Relaxed structures from a DFT study of an N vacancy near the interface of Si4O5N2 on Si(001)

They can include metastable forms and reference structures, such as a clean host or a free molecule. Learned potentials proposed many of the starting structures, and made any amorphous part.

A periodic cell (H6N21O54Si154, charge +1), relaxed in r2SCAN:
235
Lattice="11.5491 0 0 0 11.5491 0 -0.5436 -0.5228 28.8671" pbc="T T T"
O 10.92 7.316 0.169
O 0.4 11.343 0.291
O 3.309 11.315 0.317
Si 10.306 11.419 0.495
Si 2.205 3.544 0.618
Si 9.305 3.849 0.569
O 5.139 6.022 0.574
Si 4.57 7.536 0.641
Si 4.952 11.254 0.622
Si 5.202 3.277 0.804
Si 9.474 7.454 1.011
Si 2.273 7.584 1.01
Si 1.85 11.342 1.113
Si 9.566 1.789 1.806
O 5.568 8.07 1.815
Si 5.465 5.231 2.018
Si 1.796 5.512 2.001
Si 9.552 9.585 1.963
Si 5.49 1.459 2.126
Si 1.841 1.823 2.214
Si 9.375 5.517 2.229
Si 5.54 9.657 2.277
Si 1.819 9.417 2.375
Si 7.587 1.715 3.257
Si 11.36 1.853 3.404
Si 11.408 5.549 3.417
Si 7.382 5.599 3.409
Si 7.616 9.647 3.39
Si 3.647 5.551 3.493
Si 11.34 9.45 3.512
Si 3.698 1.718 3.619
Si 3.693 9.556 3.73
Si 7.495 3.643 4.728
Si 7.494 7.602 4.702
Si 7.581 -0.071 4.817
Si 11.356 7.488 4.806
Si 11.366 11.442 4.781
Si 3.699 3.678 4.907
Si 11.38 3.695 4.853
Si 3.697 7.503 4.866
Si 3.643 11.439 5.042
Si 9.406 7.52 6.13
Si 1.747 3.673 6.231
Si 5.642 3.662 6.211
Si 9.413 3.691 6.156
Si 1.735 7.524 6.182
Si 5.637 7.546 6.183
Si 5.656 11.417 6.221
Si 9.477 11.435 6.189
Si 1.671 11.425 6.251
Si 5.647 5.615 7.55
Si 9.416 5.617 7.536
Si 1.709 9.463 7.536
Si 9.442 9.467 7.504
Si 1.725 1.772 7.609
Si 5.623 1.758 7.593
Si 9.452 1.785 7.567
Si 1.745 5.618 7.574
Si 5.615 9.471 7.554
Si 3.678 1.744 8.923
Si 7.535 1.749 8.944
Si 3.697 5.621 8.915
Si 7.532 5.616 8.948
Si 11.352 5.618 8.919
Si 3.647 9.482 8.878
Si 7.538 9.476 8.911
Si 11.353 9.473 8.901
Si 11.363 1.771 8.954
Si -0.178 -0.171 10.307
Si 3.655 -0.177 10.287
Si 7.525 -0.171 10.322
Si -0.178 3.685 10.293
Si 3.681 3.668 10.264
Si 7.518 3.67 10.28
Si -0.179 7.571 10.267
Si 3.661 7.578 10.261
Si 7.533 7.566 10.283
Si 9.436 3.632 11.62
Si 1.765 3.65 11.638
Si 5.593 3.676 11.636
Si 5.588 7.638 11.618
Si 9.465 7.58 11.634
Si 1.755 -0.18 11.687
Si 5.563 -0.173 11.664
Si 9.458 -0.166 11.686
Si 1.738 7.541 11.651
Si 9.482 5.59 12.862
Si 5.541 5.678 12.871
Si 5.558 1.746 13.02
Si 1.737 5.575 12.971
Si 1.731 1.747 13.063
Si 9.444 1.753 13.062
Si 1.796 9.446 13.07
Si 5.615 9.509 13.111
Si 9.457 9.475 13.068
Si 7.522 5.745 14.073
Si -0.221 5.402 14.285
Si 3.676 5.675 14.31
Si 7.478 1.727 14.384
Si 3.662 1.801 14.434
Si -0.148 9.387 14.401
Si -0.191 1.709 14.463
Si 3.702 9.429 14.517
Si 7.567 9.605 14.503
Si 7.336 3.837 15.344
Si -0.132 7.335 15.546
Si 7.529 7.542 15.597
Si 3.586 3.802 15.731
Si -0.188 -0.259 15.799
Si 3.723 -0.131 15.799
Si -0.276 3.584 15.909
Si 3.718 7.464 15.895
Si 7.662 -0.025 16.033
Si 9.046 3.853 16.849
Si 5.579 4.467 16.778
Si 9.477 7.092 16.796
Si 1.734 0.135 17.031
Si 5.778 6.815 16.96
Si 1.67 6.85 16.957
H 1.747 1.633 17.119
Si 1.726 4.33 17.121
Si 5.614 -0.107 17.226
Si 9.705 -0.03 17.483
N 9.285 5.442 17.455
O 8.258 2.824 17.969
O 1.303 7.816 18.25
O 5.396 10.093 18.198
N 5.613 1.339 18.35
O 5.899 3.973 18.353
N 9.751 7.667 18.437
O 10.296 1.145 18.518
O 6.289 6.998 18.521
O 9.462 10.283 18.509
O 2.119 3.621 18.596
Si 6.799 2.674 18.671
Si 9.709 6.038 18.979
Si 1.772 -0.11 19.373
Si 4.298 1.343 19.403
Si 9.356 8.967 19.446
N 3.531 -0.143 19.537
O 11.139 5.441 19.485
O 3.379 8.649 19.484
Si 4.421 9.884 19.494
Si 1.78 8.34 19.693
Si 7.133 7.11 19.906
Si 10.859 1.334 20.049
N 1.071 1.467 20.024
N 7.755 8.748 20.033
Si 1.985 2.998 20.094
N 1.169 9.954 20.101
O 7.033 2.439 20.246
N 8.489 5.979 20.151
N 3.645 2.408 20.578
O 1.384 7.07 20.7
Si 0.461 5.68 20.844
O 10.337 9.024 20.794
O 5.316 9.654 20.814
O 7.208 -0.173 20.907
O 10.577 -0.013 20.884
O 10.077 2.493 20.877
O 1.371 4.264 20.988
H 6.14 6.873 20.954
Si 6.917 9.783 21.105
Si -0.139 10.188 21.211
Si 6.794 1.323 21.419
Si 9.024 5.685 21.754
H 3.806 0.14 22.013
Si 4.366 1.5 22.034
N 10.768 5.866 22.046
O 8.619 4.19 22.223
Si 9.222 2.697 22.273
O 7.929 1.724 22.5
O 8.122 6.756 22.561
O 7.265 9.315 22.623
O 0.496 10.418 22.684
Si 7.228 7.848 23.337
O 5.649 7.433 23.37
O 10.175 2.438 23.537
O 4.059 2.019 23.55
Si 10.979 6.178 23.737
H 1.179 4.649 23.804
O 10.837 7.765 24.078
O 2.521 -0.002 24.248
Si 1.007 10.937 24.165
H 7.09 4.406 24.338
N 0.877 5.469 24.315
O 3.238 8.115 24.323
O 9.647 5.562 24.451
O 0.075 0.604 24.661
Si 4.711 7.525 24.69
Si 3.614 1.057 24.847
Si 10.48 1.7 24.947
N 7.848 7.779 24.928
N 0.894 9.528 25.12
N 7.118 4.984 25.166
Si 8.394 6.113 25.326
Si 10.923 8.788 25.348
O 4.912 0.259 25.393
O 4.603 6.042 25.373
O 9.802 9.946 25.416
Si 2.209 8.534 25.529
O 9.202 0.944 25.59
N 5.384 8.632 25.821
O 3.052 2.008 26.024
O 10.959 2.85 25.96
Si 1.361 5.576 25.974
Si 7.063 8.849 26.047
N 7.277 10.568 26.015
Si 5.741 5.166 26.168
O 1.81 7.111 26.196
Si 8.904 11.035 26.237
O 2.49 4.501 26.401
Si 5.93 -0.072 26.642
O 2.97 9.416 26.634
O 10.89 7.951 26.725
N 5.112 3.688 26.779
N 8.882 6.184 26.947
Si 3.418 3.301 26.982
N 0.017 5.288 27.016
Si 4.455 9.116 27.171
O 6.485 1.314 27.268
Si -0.393 3.649 27.348
O 6.303 6.053 27.417
Si 10.471 6.544 27.433
O 7.456 8.401 27.564
O 9.233 11.026 27.827
Si 6.092 2.765 27.914
N 5.104 10.552 27.875
Si 7.634 6.813 27.957
O 0.736 2.833 28.155
O 4.356 7.895 28.205
O 9.916 3.632 28.35
O 7.455 3.446 28.451
H 1.217 7.314 28.52
N 3.201 2.96 28.69

A periodic cell (H6N21O54Si154, net moment 1 μB), relaxed in r2SCAN:
235
Lattice="11.5491 0 0 0 11.5491 0 -0.5436 -0.5228 28.8671" pbc="T T T"
O 10.913 7.308 0.162
O 0.393 11.346 0.289
O 3.301 11.318 0.316
Si 10.298 11.422 0.485
Si 2.195 3.549 0.627
Si 9.297 3.846 0.562
O 5.137 6.022 0.579
Si 4.566 7.536 0.641
Si 4.945 11.253 0.613
Si 5.192 3.278 0.807
Si 9.468 7.452 1.001
Si 2.267 7.584 1.008
Si 1.842 11.346 1.111
Si 9.56 1.789 1.803
O 5.557 8.07 1.821
Si 5.462 5.231 2.022
Si 1.79 5.517 2.006
Si 9.547 9.584 1.955
Si 5.483 1.456 2.124
Si 1.834 1.824 2.217
Si 9.371 5.517 2.222
Si 5.533 9.66 2.274
Si 1.812 9.418 2.371
Si 7.58 1.715 3.255
Si 11.352 1.853 3.404
Si 7.38 5.599 3.408
Si 11.4 5.551 3.418
Si 7.611 9.648 3.385
Si 3.643 5.553 3.496
Si 11.333 9.452 3.508
Si 3.692 1.718 3.619
Si 3.686 9.559 3.729
Si 7.49 3.644 4.727
Si 7.49 7.603 4.7
Si 7.576 -0.071 4.815
Si 11.35 7.492 4.805
Si 11.36 11.442 4.78
Si 3.694 3.678 4.907
Si 11.374 3.696 4.853
Si 3.693 7.506 4.866
Si 3.637 11.44 5.043
Si 9.401 7.523 6.131
Si 1.742 3.674 6.231
Si 5.638 3.663 6.211
Si 9.408 3.692 6.157
Si 1.73 7.527 6.182
Si 5.633 7.548 6.183
Si 5.651 11.418 6.221
Si 9.471 11.436 6.19
Si 1.665 11.426 6.252
Si 5.642 5.617 7.55
Si 9.412 5.619 7.536
Si 1.705 9.465 7.537
Si 9.438 9.47 7.507
Si 1.72 1.773 7.61
Si 5.62 1.759 7.594
Si 9.448 1.786 7.569
Si 1.74 5.62 7.573
Si 5.611 9.473 7.555
Si 3.673 1.746 8.924
Si 7.53 1.75 8.946
Si 3.692 5.623 8.915
Si 7.527 5.619 8.948
Si 11.349 5.62 8.92
Si 3.643 9.484 8.88
Si 7.534 9.478 8.914
Si 11.35 9.476 8.903
Si 11.359 1.772 8.956
Si -0.181 -0.169 10.311
Si 3.652 -0.174 10.291
Si 7.521 -0.169 10.326
Si -0.18 3.688 10.294
Si 3.677 3.67 10.266
Si 7.515 3.673 10.28
Si -0.181 7.573 10.268
Si 3.657 7.58 10.263
Si 7.529 7.567 10.285
Si 9.432 3.634 11.62
Si 1.762 3.651 11.642
Si 5.59 3.678 11.636
Si 5.583 7.642 11.622
Si 9.462 7.583 11.635
Si 1.752 -0.177 11.693
Si 5.561 -0.169 11.669
Si 9.455 -0.163 11.69
Si 1.735 7.543 11.655
Si 9.48 5.592 12.861
Si 5.535 5.68 12.872
Si 5.558 1.752 13.024
Si 1.735 5.576 12.976
Si 1.732 1.75 13.07
Si 9.442 1.756 13.066
Si 1.795 9.447 13.074
Si 5.611 9.512 13.117
Si 9.453 9.476 13.071
Si 7.519 5.749 14.07
Si -0.224 5.4 14.287
Si 3.674 5.673 14.317
Si 7.477 1.726 14.389
Si 3.665 1.8 14.441
Si -0.153 9.39 14.402
Si -0.194 1.708 14.467
Si 3.697 9.44 14.524
Si 7.565 9.615 14.508
Si 7.338 3.842 15.339
Si -0.134 7.335 15.544
Si 7.524 7.545 15.592
Si 3.593 3.801 15.741
Si -0.185 -0.261 15.802
Si 3.724 -0.124 15.81
Si -0.274 3.586 15.916
Si 3.715 7.467 15.895
Si 7.643 -0.022 16.044
Si 5.589 4.464 16.786
Si 9.471 7.094 16.793
Si 9.043 3.851 16.851
Si 1.735 0.156 17.028
Si 1.668 6.844 16.957
Si 5.776 6.817 16.962
H 1.716 1.655 17.052
Si 1.734 4.323 17.141
Si 5.598 -0.075 17.263
Si 9.704 -0.02 17.48
N 9.282 5.445 17.451
O 8.262 2.809 17.944
O 1.291 7.813 18.24
O 5.389 10.092 18.2
N 5.623 1.342 18.335
O 5.937 3.981 18.344
N 9.742 7.674 18.429
O 10.312 1.148 18.506
O 6.295 7.013 18.516
O 9.457 10.289 18.5
O 2.114 3.642 18.612
Si 6.796 2.644 18.66
Si 9.707 6.045 18.975
Si 1.819 -0.091 19.366
Si 9.354 8.978 19.443
O 11.135 5.447 19.479
O 3.381 8.619 19.469
Si 4.409 9.874 19.502
N 3.535 -0.175 19.553
Si 4.507 1.233 19.679
Si 1.78 8.343 19.681
Si 7.135 7.129 19.905
Si 10.895 1.344 20.034
N 1.095 1.468 20.01
N 7.76 8.762 20.042
Si 2.039 2.99 20.115
N 8.489 5.994 20.148
N 1.173 9.959 20.071
O 7.068 2.462 20.238
N 3.642 2.423 20.637
O 1.377 7.074 20.69
Si 0.468 5.673 20.835
O 10.343 9.033 20.784
O 5.317 9.603 20.81
O 10.594 -0.001 20.874
O 10.125 2.512 20.861
O 7.179 -0.164 20.958
O 1.375 4.271 20.991
H 6.144 6.88 20.951
Si 6.905 9.797 21.115
Si -0.124 10.197 21.185
Si 6.756 1.365 21.431
Si 9.025 5.678 21.742
N 10.768 5.867 22.039
H 3.997 0.174 22.102
Si 4.449 1.586 22.089
Si 9.245 2.689 22.244
O 8.636 4.184 22.21
O 7.982 1.705 22.463
O 8.119 6.733 22.573
O 7.259 9.299 22.629
O 0.504 10.403 22.67
Si 7.221 7.834 23.329
O 5.642 7.412 23.373
O 10.194 2.452 23.527
O 3.984 2.074 23.603
Si 10.972 6.169 23.727
H 1.23 4.693 23.764
O 10.819 7.755 24.077
Si 1.004 10.924 24.149
O 2.512 -0.018 24.268
H 7.081 4.393 24.338
N 0.871 5.464 24.312
O 3.229 8.101 24.326
O 9.65 5.55 24.46
O 0.058 0.581 24.648
Si 4.704 7.516 24.687
Si 3.592 1.066 24.85
Si 10.479 1.694 24.924
N 7.836 7.768 24.927
N 0.885 9.515 25.114
N 7.111 4.971 25.166
Si 8.387 6.104 25.318
Si 10.913 8.779 25.34
O 4.899 0.267 25.395
O 4.593 6.036 25.38
O 9.79 9.936 25.418
Si 2.197 8.523 25.528
O 9.197 0.943 25.576
N 5.376 8.627 25.818
O 10.969 2.824 25.961
Si 1.353 5.566 25.966
Si 7.055 8.845 26.039
N 7.268 10.566 26.013
O 3.032 1.973 26.075
Si 5.733 5.156 26.166
O 1.804 7.1 26.203
Si 8.895 11.037 26.224
O 2.479 4.488 26.401
Si 5.918 -0.072 26.631
O 2.958 9.401 26.639
O 10.882 7.944 26.722
N 5.099 3.681 26.783
N 8.873 6.176 26.943
Si 3.404 3.288 26.987
N 0.006 5.278 27.009
Si 4.447 9.112 27.165
O 6.479 1.307 27.276
Si -0.402 3.638 27.339
O 6.294 6.043 27.418
Si 10.462 6.536 27.424
O 7.446 8.396 27.558
O 9.226 11.034 27.818
Si 6.079 2.758 27.913
Si 7.625 6.809 27.948
N 5.095 10.549 27.87
O 0.721 2.835 28.171
O 4.358 7.896 28.21
O 9.898 3.619 28.332
O 7.438 3.443 28.46
H 1.208 7.31 28.519
N 3.19 2.969 28.703

A periodic cell (H6N21O54Si154, charge +3), relaxed in r2SCAN:
235
Lattice="11.5491 0 0 0 11.5491 0 -0.5436 -0.5228 28.8671" pbc="T T T"
O 10.916 7.314 0.168
O 0.392 11.343 0.325
O 3.307 11.322 0.356
Si 10.294 11.424 0.487
Si 2.2 3.538 0.603
Si 9.297 3.853 0.555
O 5.142 6.017 0.589
Si 4.579 7.536 0.638
Si 4.955 11.267 0.609
Si 5.196 3.27 0.783
Si 9.467 7.451 0.995
Si 2.276 7.579 1.001
Si 1.842 11.344 1.125
Si 9.556 1.795 1.816
O 5.575 8.079 1.813
Si 5.467 5.224 2.023
Si 1.795 5.51 2.015
Si 9.537 9.579 1.967
Si 5.497 1.468 2.142
Si 1.831 1.835 2.238
Si 9.374 5.519 2.23
Si 5.54 9.655 2.296
Si 1.81 9.395 2.388
Si 7.589 1.715 3.268
Si 11.349 1.855 3.408
Si 11.403 5.541 3.414
Si 7.385 5.59 3.412
Si 7.614 9.65 3.405
Si 3.644 5.533 3.494
Si 11.324 9.459 3.51
Si 3.698 1.713 3.619
Si 3.679 9.548 3.737
Si 7.494 3.644 4.741
Si 7.494 7.598 4.706
Si 7.583 -0.071 4.832
Si 11.359 7.487 4.807
Si 11.362 11.44 4.796
Si 3.695 3.672 4.924
Si 11.374 3.699 4.868
Si 3.7 7.487 4.876
Si 3.646 11.428 5.055
Si 9.404 7.522 6.128
Si 9.473 -0.112 6.202
Si 1.744 3.669 6.237
Si 5.643 3.656 6.218
Si 9.412 3.689 6.165
Si 1.734 7.524 6.182
Si 5.639 7.543 6.185
Si 5.658 11.416 6.23
Si 1.667 11.425 6.258
Si 9.419 5.618 7.536
Si 1.717 9.46 7.541
Si 9.445 9.465 7.507
Si 1.726 1.771 7.619
Si 5.621 1.757 7.604
Si 9.453 1.786 7.578
Si 1.744 5.615 7.576
Si 5.639 5.612 7.553
Si 5.616 9.468 7.558
Si 3.677 1.742 8.929
Si 7.535 1.746 8.948
Si 3.695 5.622 8.917
Si 7.532 5.618 8.943
Si 11.351 5.621 8.919
Si 3.652 9.479 8.882
Si 7.539 9.473 8.912
Si 11.352 9.472 8.9
Si 11.362 1.767 8.958
Si -0.173 -0.174 10.305
Si 3.658 -0.178 10.29
Si 7.526 -0.173 10.32
Si -0.175 3.687 10.288
Si 3.676 3.669 10.263
Si 7.516 3.672 10.274
Si -0.174 7.57 10.263
Si 3.66 7.575 10.262
Si 7.531 7.562 10.278
Si 9.437 3.632 11.613
Si 1.764 3.65 11.639
Si 5.592 3.677 11.632
Si 5.589 7.638 11.619
Si 9.465 7.58 11.629
Si 1.755 -0.183 11.689
Si 5.566 -0.175 11.665
Si 9.46 -0.169 11.68
Si 1.738 7.542 11.653
Si 9.482 5.59 12.853
Si 5.535 5.676 12.866
Si 5.559 1.749 13.014
Si 1.735 5.576 12.966
Si 1.733 1.745 13.058
Si 9.447 1.75 13.052
Si 1.798 9.444 13.07
Si 5.615 9.508 13.108
Si 9.458 9.473 13.062
Si 7.522 5.745 14.07
Si -0.222 5.399 14.284
Si 3.672 5.676 14.311
Si 7.482 1.724 14.38
Si 3.662 1.799 14.432
Si -0.151 9.385 14.401
Si -0.19 1.705 14.461
Si 3.702 9.43 14.518
Si 7.568 9.606 14.5
Si 7.335 3.835 15.335
Si -0.133 7.333 15.541
Si 7.527 7.542 15.589
Si 3.586 3.8 15.725
Si -0.186 -0.262 15.795
Si 3.721 -0.13 15.798
Si -0.274 3.582 15.903
Si 3.717 7.465 15.893
Si 7.661 -0.025 16.029
Si 9.043 3.85 16.85
Si 5.581 4.467 16.774
Si 9.474 7.087 16.797
Si 1.732 0.134 17.032
Si 5.778 6.817 16.96
Si 1.667 6.851 16.961
H 1.737 1.632 17.098
Si 1.729 4.327 17.124
Si 5.611 -0.106 17.229
N 9.284 5.438 17.448
Si 9.708 -0.031 17.486
O 8.255 2.818 17.957
O 1.296 7.819 18.243
O 5.394 10.091 18.189
N 5.611 1.339 18.345
O 5.903 3.972 18.341
N 9.746 7.664 18.429
O 10.298 1.145 18.511
O 6.292 6.997 18.513
O 9.458 10.277 18.496
O 2.119 3.614 18.588
Si 6.798 2.67 18.67
Si 9.706 6.035 18.979
Si 1.772 -0.11 19.378
Si 4.3 1.341 19.407
Si 9.353 8.965 19.443
N 3.531 -0.144 19.528
O 11.138 5.44 19.477
O 3.377 8.646 19.468
Si 4.42 9.88 19.489
Si 1.779 8.339 19.691
Si 7.13 7.11 19.906
Si 10.859 1.333 20.047
N 1.07 1.465 20.019
N 7.752 8.747 20.028
Si 1.985 2.996 20.094
N 8.485 5.978 20.147
N 1.169 9.953 20.098
O 7.033 2.438 20.242
N 3.644 2.409 20.575
O 1.382 7.068 20.692
Si 0.459 5.679 20.838
O 10.336 9.019 20.785
O 5.314 9.649 20.807
O 7.203 -0.173 20.901
O 10.575 -0.017 20.876
O 10.075 2.493 20.871
H 6.133 6.872 20.949
O 1.369 4.263 20.98
Si 6.914 9.783 21.102
Si -0.142 10.185 21.207
Si 6.795 1.322 21.418
Si 9.021 5.681 21.75
H 3.803 0.142 22.01
Si 4.366 1.5 22.033
N 10.766 5.864 22.041
O 8.615 4.188 22.221
Si 9.22 2.697 22.268
O 7.931 1.721 22.497
O 8.12 6.752 22.562
O 7.263 9.313 22.62
O 0.488 10.41 22.682
Si 7.225 7.847 23.331
O 5.645 7.433 23.37
O 10.174 2.441 23.532
O 4.059 2.015 23.552
Si 10.977 6.176 23.731
H 1.209 4.674 23.789
O 10.829 7.762 24.079
O 2.516 -0.009 24.247
Si 1.001 10.932 24.159
H 7.08 4.411 24.33
N 0.875 5.472 24.315
O 3.231 8.119 24.329
O 9.65 5.557 24.453
O 0.07 0.598 24.66
Si 4.705 7.527 24.684
Si 3.608 1.05 24.838
Si 10.478 1.698 24.936
N 7.843 7.776 24.927
N 0.889 9.527 25.124
N 7.114 4.981 25.165
Si 8.392 6.111 25.316
Si 10.918 8.785 25.344
O 4.904 0.256 25.4
O 4.595 6.045 25.375
O 9.796 9.942 25.419
Si 2.201 8.534 25.533
O 9.199 0.948 25.59
N 5.38 8.632 25.822
O 3.047 1.999 26.025
O 10.959 2.844 25.958
Si 1.357 5.58 25.969
Si 7.061 8.847 26.042
N 7.275 10.567 26.021
Si 5.736 5.17 26.158
O 1.808 7.112 26.21
Si 8.902 11.038 26.227
O 2.482 4.5 26.41
Si 5.93 -0.072 26.634
O 2.961 9.414 26.648
O 10.884 7.952 26.728
N 5.105 3.689 26.776
N 8.876 6.178 26.944
Si 3.413 3.297 26.962
N 0.014 5.288 27.018
Si 4.45 9.116 27.163
O 6.488 1.31 27.271
Si -0.402 3.65 27.335
O 6.291 6.046 27.423
Si 10.464 6.544 27.425
O 7.449 8.399 27.565
O 9.235 11.035 27.825
Si 6.089 2.764 27.893
Si 7.625 6.811 27.942
N 5.098 10.555 27.878
O 0.717 2.83 28.163
O 4.359 7.906 28.217
O 9.909 3.628 28.348
O 7.439 3.45 28.462
H 1.21 7.314 28.518
N 3.194 2.952 28.688

A periodic cell (H6N21O54Si154, charge +3), relaxed in r2SCAN:
235
Lattice="11.5491 0 0 0 11.5491 0 -0.5436 -0.5228 28.8671" pbc="T T T"
O 10.926 7.29 0.169
O 0.414 11.357 0.336
O 3.328 11.334 0.365
Si 10.317 11.439 0.507
Si 2.231 3.549 0.646
Si 9.31 3.858 0.554
O 5.156 6.021 0.597
Si 4.974 11.271 0.632
Si 4.595 7.54 0.653
Si 5.204 3.271 0.792
Si 9.481 7.449 1.002
Si 2.292 7.588 1.008
Si 1.865 11.355 1.139
Si 9.571 1.806 1.825
O 5.574 8.074 1.846
Si 5.48 5.225 2.03
Si 1.819 5.525 2.034
Si 9.553 9.583 1.966
Si 5.509 1.474 2.155
Si 9.396 5.52 2.234
Si 1.853 1.839 2.261
Si 5.549 9.657 2.311
Si 1.825 9.405 2.394
Si 7.602 1.723 3.276
Si 11.362 1.865 3.418
Si 11.42 5.55 3.424
Si 7.402 5.59 3.412
Si 7.628 9.652 3.406
Si 3.665 5.544 3.509
Si 11.338 9.463 3.513
Si 3.715 1.719 3.64
Si 3.689 9.556 3.749
Si 7.501 3.65 4.747
Si 7.503 7.601 4.705
Si 7.59 -0.067 4.833
Si 11.364 7.495 4.813
Si 11.366 11.446 4.797
Si 3.7 3.682 4.934
Si 11.38 3.708 4.875
Si 3.706 7.497 4.886
Si 3.649 11.434 5.068
Si 9.408 7.527 6.131
Si 9.477 -0.107 6.203
Si 1.746 3.676 6.245
Si 5.648 3.664 6.223
Si 9.416 3.697 6.17
Si 1.737 7.529 6.187
Si 5.647 7.549 6.186
Si 5.665 11.421 6.231
Si 1.667 11.432 6.262
Si 9.415 5.626 7.54
Si 1.71 9.466 7.542
Si 9.44 9.471 7.507
Si 1.719 1.777 7.622
Si 5.618 1.763 7.602
Si 9.45 1.792 7.576
Si 1.737 5.623 7.581
Si 5.635 5.62 7.554
Si 5.612 9.474 7.555
Si 3.672 1.745 8.926
Si 7.531 1.751 8.943
Si 3.69 5.628 8.916
Si 7.525 5.627 8.943
Si 11.344 5.629 8.924
Si 3.647 9.485 8.876
Si 7.532 9.481 8.906
Si 11.345 9.478 8.9
Si 11.355 1.772 8.959
Si -0.189 -0.168 10.305
Si 3.644 -0.175 10.284
Si 7.508 -0.167 10.312
Si -0.189 3.692 10.287
Si 3.665 3.673 10.257
Si 7.503 3.678 10.267
Si -0.19 7.579 10.266
Si 3.644 7.583 10.256
Si 7.511 7.574 10.272
Si 9.419 3.638 11.607
Si 1.752 3.654 11.631
Si 5.581 3.674 11.623
Si 5.568 7.647 11.613
Si 9.44 7.599 11.621
Si 1.741 -0.18 11.683
Si 5.551 -0.171 11.658
Si 9.437 -0.165 11.671
Si 1.726 7.555 11.651
Si 9.452 5.606 12.832
Si 5.513 5.677 12.844
Si 1.717 1.749 13.047
Si 5.533 1.749 13.011
Si 9.412 1.752 13.039
Si 1.722 5.583 12.951
Si 1.78 9.455 13.073
Si 5.586 9.515 13.104
Si 9.423 9.487 13.061
Si 7.493 5.744 14.054
Si -0.248 5.427 14.249
Si 3.661 5.67 14.295
Si -0.219 1.707 14.428
Si 7.453 1.71 14.379
Si 3.638 1.803 14.433
Si -0.182 9.403 14.389
Si 3.683 9.461 14.525
Si 7.527 9.605 14.504
Si 7.27 3.831 15.307
Si -0.15 7.352 15.526
Si 7.5 7.532 15.58
Si 3.543 3.803 15.724
Si -0.219 -0.244 15.78
Si 3.689 -0.102 15.826
Si 11.22 3.598 15.832
Si 3.714 7.471 15.854
Si 7.568 -0.038 16.046
Si 8.99 3.827 16.799
Si 5.538 4.457 16.782
Si 9.455 7.054 16.765
Si 1.671 6.871 16.914
Si 1.689 0.179 17.027
Si 1.636 4.369 17.047
Si 5.753 6.807 16.953
H 1.666 1.676 17.055
Si 5.534 -0.059 17.326
Si 9.634 -0.091 17.43
N 9.234 5.405 17.423
O 8.214 2.779 17.899
O 1.424 7.836 18.226
O 5.333 10.075 18.195
O 5.896 3.953 18.338
N 9.752 7.61 18.397
O 9.501 10.2 18.446
O 10.133 1.075 18.531
N 5.617 1.292 18.49
O 1.872 3.711 18.536
O 6.276 6.985 18.507
Si 6.757 2.622 18.629
Si 9.66 5.996 18.95
Si 1.789 -0.098 19.358
Si 9.397 8.907 19.41
O 11.082 5.421 19.475
N 3.499 -0.145 19.561
O 3.467 8.624 19.644
Si 4.422 9.937 19.556
Si 1.852 8.334 19.694
Si 4.48 1.267 19.857
Si 7.11 7.106 19.895
Si 10.788 1.178 20.013
N 0.927 1.494 19.984
Si 1.847 3.041 20.013
N 7.792 8.714 20.003
N 8.456 5.958 20.145
N 1.192 9.931 20.055
O 7.108 2.439 20.218
N 3.415 2.526 20.516
O 1.375 7.065 20.667
O 7.678 -0.211 20.784
Si 0.425 5.705 20.813
O 10.383 8.928 20.757
O 5.461 9.892 20.808
O 10.601 -0.141 20.898
O 9.581 2.062 20.917
H 6.114 6.914 20.948
O 1.244 4.267 20.985
Si 7.863 1.331 21.073
Si 7.059 9.819 21.064
Si -0.077 10.077 21.199
Si 9.034 5.741 21.741
H 2.706 0.514 22.036
Si 3.818 1.484 21.955
N 10.758 5.927 22.035
O 8.699 4.219 22.238
Si 9.207 2.749 22.502
O 7.914 1.757 22.627
O 8.103 6.764 22.565
O 7.364 9.359 22.596
O 0.555 10.307 22.679
Si 7.255 7.903 23.331
O 5.667 7.524 23.369
O 4.051 1.912 23.523
O 10.307 2.473 23.586
H 1.37 4.874 23.697
Si 10.98 6.204 23.729
O 10.8 7.786 24.074
Si 1.064 10.854 24.155
O 2.575 -0.116 24.339
H 7.015 4.51 24.275
N 0.87 5.494 24.321
O 3.247 8.122 24.358
O 9.661 5.566 24.453
O 0.127 0.545 24.601
Si 4.733 7.557 24.694
Si 3.646 1.006 24.853
N 7.866 7.801 24.927
Si 10.592 1.654 24.983
N 7.124 4.991 25.157
N 0.908 9.484 25.153
Si 8.399 6.126 25.314
O 4.956 0.254 25.427
O 4.626 6.06 25.355
Si 10.929 8.774 25.361
O 9.826 9.945 25.45
O 9.271 0.945 25.586
Si 2.225 8.509 25.579
N 5.406 8.649 25.843
O 3.082 1.975 26.029
O -0.458 2.784 25.993
Si 1.369 5.564 25.974
N 7.311 10.58 26.044
Si 7.088 8.862 26.058
Si 5.748 5.177 26.161
Si 8.936 11.046 26.249
O 1.854 7.081 26.254
O 2.487 4.47 26.391
Si 5.967 -0.061 26.665
O 10.904 7.923 26.731
O 2.98 9.396 26.69
N 5.118 3.695 26.78
N 8.88 6.175 26.941
Si 3.428 3.281 26.962
N 0.02 5.268 27.013
Si 4.48 9.124 27.19
O 6.528 1.325 27.295
Si -0.372 3.633 27.359
O 6.302 6.051 27.424
Si 10.47 6.522 27.428
O 7.477 8.401 27.573
O 9.265 -0.483 27.843
Si 6.099 2.776 27.908
Si 7.637 6.81 27.95
N 5.128 10.564 27.903
O 0.71 2.833 28.241
O 4.41 7.912 28.242
O 9.879 3.596 28.287
O 7.427 3.484 28.498
H 1.214 7.315 28.529
N 3.204 2.955 28.691
